Relaxed structures from a DFT study of these cases:
- the reaction Ga(OH)2* + F* + H2O(g) → Ga(OH)3* + HF(g) at a top Ga atom (originally bonded to 3 F and 2 O) on fluorinated β-Ga2O3(010), with 11.6 F per nm²
- the reaction Ga(OH)3* → Ga vacancy + Ga(OH)3(g) at a top Ga atom (originally bonded to 3 F and 2 O) on fluorinated β-Ga2O3(010), with 11.6 F per nm²
- the reaction Ga* + 3 F* → Ga vacancy + GaF3(g) at a top Ga atom (originally bonded to 3 F and 2 O) on fluorinated β-Ga2O3(010), with 11.6 F per nm²
- the reaction Ga* + 3 F* + 3 H2O(g) → Ga vacancy + Ga(OH)3(g) + 3 HF(g) at a top Ga atom (originally bonded to 3 F and 2 O) on fluorinated β-Ga2O3(010), with 11.6 F per nm²
- the vacancy left by removing a top Ga atom (originally bonded to 3 F and 2 O) and 3 F on fluorinated β-Ga2O3(010), with 11.6 F per nm²
- a top Ga atom (originally bonded to 3 F and 2 O) carrying 2 OH (the surface has 2 F fewer) on fluorinated β-Ga2O3(010), with 11.6 F per nm²
- a top Ga atom (originally bonded to 3 F and 2 O) carrying 3 OH (the surface has 3 F fewer) on fluorinated β-Ga2O3(010), with 11.6 F per nm²

They can include metastable forms and reference structures, such as a clean host or a free molecule. Learned potentials proposed many of the starting structures, and made any amorphous part.

A slab (29 F, 48 Ga, 3 H and 59 O atoms), relaxed in r2SCAN+rVV10 with the first 48 atoms held:
139
Lattice="11.595 0 0 -2.9132 11.8541 0 0 0 30" pbc="T T F"
F 0.421 1.846 6.002
F 6.207 1.847 6.006
F 2.45 10.017 6.001
F 8.243 10.016 6
F 1.438 5.93 6.186
F 7.235 5.929 6.186
F 4.337 5.929 6.371
F 10.134 5.93 6.371
Ga 0.072 5.023 7.224
Ga 5.868 5.022 7.224
Ga 2.802 6.839 7.224
Ga 8.6 6.838 7.224
F 1.545 0.019 7.572
F 7.342 0.02 7.572
Ga 1.18 1.976 7.566
Ga 6.975 1.976 7.567
O 1.456 3.825 7.609
F 4.438 3.794 7.647
O 7.253 3.825 7.608
F 10.237 3.793 7.646
O 1.418 8.035 7.608
O 7.216 8.034 7.609
F -1.565 8.067 7.646
F 4.232 8.066 7.645
Ga 1.692 9.885 7.566
Ga 7.489 9.884 7.566
F 1.327 11.842 7.574
F 7.126 11.844 7.573
O 0.003 5.939 8.832
O 2.871 5.923 8.832
O 5.801 5.938 8.832
O 8.669 5.922 8.832
O 2.711 2.022 8.922
O 8.508 2.022 8.923
Ga 2.882 4.02 8.894
Ga 8.68 4.019 8.893
Ga -0.009 7.841 8.893
Ga 5.79 7.84 8.894
O 0.161 9.838 8.921
O 5.959 9.839 8.92
Ga 4.268 1.071 9.055
Ga 10.066 1.071 9.054
O 0.104 1.823 9.086
O 5.9 1.823 9.087
O 2.77 10.037 9.085
O 8.567 10.038 9.085
Ga -1.396 10.79 9.053
Ga 4.402 10.79 9.053
Ga -0.036 4.847 10.318
Ga 5.763 4.849 10.321
Ga 2.908 7.011 10.323
Ga 8.706 7.009 10.324
O 4.159 3.969 10.372
O 9.953 3.97 10.375
O -1.285 7.893 10.374
O 4.514 7.891 10.373
O 1.537 3.847 10.467
O 7.333 3.847 10.474
O 1.335 8.011 10.466
O 7.134 8.014 10.472
O 4.264 0.061 10.588
O 10.062 0.061 10.59
Ga 1.34 1.855 10.561
Ga 7.135 1.857 10.575
Ga 1.532 10.003 10.555
Ga 7.333 10.004 10.566
O -1.392 11.796 10.589
O 4.406 11.799 10.591
Ga 2.986 4.074 11.887
Ga 8.781 4.072 11.895
O 0.065 5.873 11.856
O 5.873 5.877 11.859
O 2.814 5.986 11.863
O 8.613 5.992 11.869
Ga -0.109 7.783 11.888
Ga 5.686 7.788 11.888
O 2.788 2.083 11.98
O 8.58 2.085 11.994
O 0.087 9.773 11.981
O 5.883 9.774 11.991
Ga 4.356 1.078 12.132
Ga 10.152 1.086 12.132
O 0.168 1.961 12.077
O 5.962 1.96 12.1
O 2.711 9.895 12.063
O 8.5 9.894 12.088
Ga -1.488 10.774 12.132
Ga 4.313 10.782 12.138
O 4.241 4.108 13.354
O 10.038 4.114 13.362
Ga 0.075 4.864 13.388
Ga 5.869 4.869 13.392
Ga 2.823 6.984 13.405
Ga 8.621 7.008 13.399
O 4.46 7.722 13.369
O -1.344 7.763 13.374
O 1.63 3.914 13.516
O 7.429 3.925 13.533
O 1.261 7.927 13.516
Ga 1.446 9.939 13.542
O 1.457 0.005 13.62
O 7.26 0.001 13.637
O 10.125 0 13.624
Ga 1.444 1.909 13.554
Ga 7.21 1.912 13.604
O 7.066 7.96 13.551
Ga 7.226 9.955 13.572
O 1.419 11.846 13.62
F 2.996 9.634 14.744
O 2.855 2.096 14.848
F -0.109 2.163 14.8
F 8.806 9.746 14.838
O 0.05 9.757 14.85
O 5.729 2.13 14.947
O 8.677 2.122 14.86
Ga 3.174 3.93 14.867
Ga 8.968 3.968 14.874
F 0.093 5.937 14.876
F 2.806 5.891 14.888
F 5.897 5.939 14.887
F 8.606 5.928 14.882
Ga -0.245 7.909 14.877
Ga 5.529 7.907 14.886
O 5.794 9.755 14.859
Ga 10.057 0.916 15.233
Ga -1.346 10.955 15.236
Ga 4.274 0.865 15.254
Ga 4.398 10.943 15.252
H 6.09 2.42 15.796
F 11.557 0.049 16.101
O 2.867 11.702 16.213
F 8.716 0.013 16.276
O 2.833 0.013 16.375
F 3.942 4.034 16.444
F 9.64 4.104 16.481
F -0.933 7.776 16.476
F 4.77 7.767 16.455
H 2.396 0.761 16.808
H 2.487 11.03 16.793

A slab (29 F, 48 Ga, 3 H and 59 O atoms), relaxed in r2SCAN+rVV10 with the first 48 atoms held:
139
Lattice="11.595 0 0 -2.9132 11.8541 0 0 0 30" pbc="T T F"
F 0.421 1.846 6.002
F 6.207 1.847 6.006
F 2.45 10.017 6.001
F 8.243 10.016 6
F 1.438 5.93 6.186
F 7.235 5.929 6.186
F 4.337 5.929 6.371
F 10.134 5.93 6.371
Ga 0.072 5.023 7.224
Ga 5.868 5.022 7.224
Ga 2.802 6.839 7.224
Ga 8.6 6.838 7.224
F 1.545 0.019 7.572
F 7.342 0.02 7.572
Ga 1.18 1.976 7.566
Ga 6.975 1.976 7.567
O 1.456 3.825 7.609
F 4.438 3.794 7.647
O 7.253 3.825 7.608
F 10.237 3.793 7.646
O 1.418 8.035 7.608
O 7.216 8.034 7.609
F -1.565 8.067 7.646
F 4.232 8.066 7.645
Ga 1.692 9.885 7.566
Ga 7.489 9.884 7.566
F 1.327 11.842 7.574
F 7.126 11.844 7.573
O 0.003 5.939 8.832
O 2.871 5.923 8.832
O 5.801 5.938 8.832
O 8.669 5.922 8.832
O 2.711 2.022 8.922
O 8.508 2.022 8.923
Ga 2.882 4.02 8.894
Ga 8.68 4.019 8.893
Ga -0.009 7.841 8.893
Ga 5.79 7.84 8.894
O 0.161 9.838 8.921
O 5.959 9.839 8.92
Ga 4.268 1.071 9.055
Ga 10.066 1.071 9.054
O 0.104 1.823 9.086
O 5.9 1.823 9.087
O 2.77 10.037 9.085
O 8.567 10.038 9.085
Ga -1.396 10.79 9.053
Ga 4.402 10.79 9.053
Ga -0.036 4.846 10.317
Ga 5.764 4.844 10.312
Ga 2.907 7.013 10.323
Ga 8.703 7.006 10.326
O 4.16 3.965 10.364
O 9.954 3.97 10.373
O -1.287 7.889 10.374
O 4.511 7.896 10.371
O 1.537 3.845 10.466
O 7.332 3.845 10.476
O 1.334 8.011 10.467
O 7.134 8.017 10.471
O 4.263 0.064 10.594
O 10.064 0.062 10.591
Ga 1.338 1.85 10.563
Ga 7.137 1.854 10.58
Ga 1.533 10.006 10.557
Ga 7.334 10.006 10.565
O -1.392 11.794 10.59
O 4.408 11.798 10.59
O 5.873 5.887 11.839
Ga 2.983 4.071 11.87
Ga 8.784 4.063 11.895
O 0.066 5.872 11.854
O 2.815 5.986 11.864
O 8.608 5.984 11.87
Ga -0.111 7.781 11.886
Ga 5.682 7.797 11.885
O 2.789 2.079 11.991
O 8.582 2.089 11.993
O 0.087 9.769 11.983
O 5.88 9.776 11.994
Ga 4.361 1.076 12.146
Ga 10.149 1.088 12.134
O 5.968 1.95 12.103
O 0.167 1.961 12.08
O 2.709 9.899 12.064
O 8.503 9.894 12.086
Ga -1.486 10.774 12.134
Ga 4.31 10.792 12.142
O 4.253 4.103 13.32
O 10.032 4.117 13.365
Ga 0.069 4.866 13.388
Ga 5.874 4.886 13.366
Ga 2.824 6.975 13.412
Ga 8.622 7 13.401
O -1.34 7.749 13.374
O 4.461 7.713 13.376
O 1.629 3.919 13.505
O 7.414 3.917 13.549
O 1.266 7.919 13.526
O 7.07 7.958 13.544
Ga 1.444 9.931 13.547
O 1.464 0.007 13.622
O 7.266 0.004 13.644
Ga 1.44 1.909 13.56
Ga 7.191 1.913 13.637
Ga 7.23 9.954 13.57
O 1.418 11.839 13.639
O 7.219 11.852 13.625
F 2.989 9.661 14.733
F -0.109 2.164 14.802
Ga 3.18 3.931 14.825
O 0.037 9.749 14.843
F 8.802 9.742 14.834
O 2.831 2.114 14.886
O 8.683 2.118 14.857
Ga 8.965 3.96 14.881
F 0.108 5.931 14.88
F 2.82 5.862 14.903
F 5.916 5.94 14.868
F 8.607 5.922 14.886
Ga -0.25 7.904 14.882
Ga 5.543 7.901 14.885
O 5.803 9.748 14.862
O 5.696 2.099 14.96
Ga 10.06 0.912 15.233
Ga -1.348 10.949 15.236
Ga 4.271 0.841 15.275
Ga 4.404 10.921 15.257
H 5.578 2.903 15.497
F 11.574 0.047 16.098
F 4.273 3.996 16.238
O 2.944 11.671 16.239
F 8.746 0.01 16.292
O 2.832 0.018 16.371
F 9.674 4.101 16.473
F 4.792 7.734 16.454
F -0.967 7.757 16.465
H 2.384 0.771 16.783
H 6.198 0.406 16.924

A slab (29 F, 48 Ga, 3 H and 59 O atoms), relaxed in r2SCAN+rVV10 with the first 48 atoms held:
139
Lattice="11.595 0 0 -2.9132 11.8541 0 0 0 30" pbc="T T F"
F 0.421 1.846 6.002
F 6.207 1.847 6.006
F 2.45 10.017 6.001
F 8.243 10.016 6
F 1.438 5.93 6.186
F 7.235 5.929 6.186
F 4.337 5.929 6.371
F 10.134 5.93 6.371
Ga 0.072 5.023 7.224
Ga 5.868 5.022 7.224
Ga 2.802 6.839 7.224
Ga 8.6 6.838 7.224
F 1.545 0.019 7.572
F 7.342 0.02 7.572
Ga 1.18 1.976 7.566
Ga 6.975 1.976 7.567
O 1.456 3.825 7.609
F 4.438 3.794 7.647
O 7.253 3.825 7.608
F 10.237 3.793 7.646
O 1.418 8.035 7.608
O 7.216 8.034 7.609
F -1.565 8.067 7.646
F 4.232 8.066 7.645
Ga 1.692 9.885 7.566
Ga 7.489 9.884 7.566
F 1.327 11.842 7.574
F 7.126 11.844 7.573
O 0.003 5.939 8.832
O 2.871 5.923 8.832
O 5.801 5.938 8.832
O 8.669 5.922 8.832
O 2.711 2.022 8.922
O 8.508 2.022 8.923
Ga 2.882 4.02 8.894
Ga 8.68 4.019 8.893
Ga -0.009 7.841 8.893
Ga 5.79 7.84 8.894
O 0.161 9.838 8.921
O 5.959 9.839 8.92
Ga 4.268 1.071 9.055
Ga 10.066 1.071 9.054
O 0.104 1.823 9.086
O 5.9 1.823 9.087
O 2.77 10.037 9.085
O 8.567 10.038 9.085
Ga -1.396 10.79 9.053
Ga 4.402 10.79 9.053
Ga -0.034 4.844 10.318
Ga 5.765 4.848 10.32
Ga 2.91 7.003 10.327
Ga 8.703 7.01 10.322
O 4.16 3.972 10.386
O 9.951 3.973 10.377
O -1.288 7.891 10.371
O 4.509 7.894 10.37
O 1.542 3.849 10.473
O 7.333 3.852 10.471
O 1.337 8.003 10.467
O 7.132 8.017 10.469
O 4.257 0.053 10.582
O 10.064 0.067 10.592
Ga 1.34 1.86 10.562
Ga 7.136 1.856 10.571
Ga 1.531 9.997 10.554
Ga 7.332 10.01 10.564
O -1.394 11.801 10.589
O 4.407 11.798 10.589
Ga 3.001 4.066 11.91
Ga 8.771 4.076 11.895
O 0.065 5.873 11.855
O 5.853 5.891 11.853
O 2.832 5.976 11.874
O 8.598 5.996 11.868
Ga -0.117 7.783 11.887
Ga 5.685 7.807 11.883
O 2.798 2.09 11.99
O 8.574 2.092 11.99
O 0.079 9.768 11.973
O 5.881 9.782 11.986
Ga 4.359 1.057 12.131
Ga 10.149 1.097 12.133
O 0.171 1.968 12.08
O 5.954 1.956 12.075
O 2.708 9.887 12.061
O 8.499 9.892 12.083
Ga -1.49 10.773 12.129
Ga 4.306 10.783 12.135
O 10.014 4.123 13.366
Ga 0.048 4.873 13.389
Ga 5.87 4.947 13.408
Ga 2.815 7.018 13.39
Ga 8.611 7.01 13.401
O 4.462 7.731 13.364
O -1.351 7.755 13.373
O 1.615 3.931 13.521
O 7.397 3.938 13.534
O 4.26 4.098 13.454
O 1.245 7.935 13.505
O 7.057 7.963 13.545
Ga 1.434 9.931 13.542
O 7.251 0 13.632
O 10.124 0.004 13.619
Ga 1.445 1.898 13.557
Ga 7.2 1.907 13.606
Ga 7.229 9.961 13.569
O 1.377 11.82 13.611
O -1.468 11.852 13.62
H 5.139 2.807 14.357
F 2.992 9.638 14.739
O 2.853 2.11 14.838
O 5.651 2.126 14.831
O 8.674 2.118 14.834
F -0.107 2.164 14.796
F 8.797 9.743 14.833
Ga 3.035 3.98 14.912
Ga 8.931 3.963 14.88
F 0.091 5.943 14.879
F 2.785 5.948 14.878
F 8.582 5.929 14.883
F 5.887 5.977 14.924
Ga -0.266 7.907 14.884
Ga 5.511 7.932 14.893
O 0.036 9.749 14.857
O 5.796 9.769 14.854
Ga 10.054 0.922 15.229
Ga -1.354 10.954 15.24
Ga 4.272 0.851 15.256
Ga 4.399 10.954 15.251
F 11.558 0.048 16.095
O 2.875 11.735 16.184
F 8.723 0.017 16.273
O 2.83 0.018 16.371
F 9.679 4.101 16.452
F -0.984 7.77 16.469
F 4.724 7.816 16.451
F 3.605 4.108 16.557
H 2.4 0.769 16.806
H 2.521 11.107 16.827

A molecule (1 Ga, 3 H and 3 O atoms), relaxed in r2SCAN+rVV10:
7
pbc="F F F"
Ga 0 0 0
O -0.251 -1.028 -1.415
H 0.007 -0.598 -2.235
O 0.664 1.626 -0.195
H 0.755 2.09 0.642
O -0.412 -0.599 1.61
H -0.764 -1.493 1.592

A molecule (1 Ga, 3 H and 3 O atoms), relaxed in r2SCAN+rVV10:
7
pbc="F F F"
Ga -0.118 -0.177 -0.04
O 0.371 -0.413 -1.721
H 0.996 0.243 -2.038
O -1.263 -1.347 0.607
H -1.485 -1.161 1.523
O 0.44 1.121 1.036
H 1.06 1.734 0.633
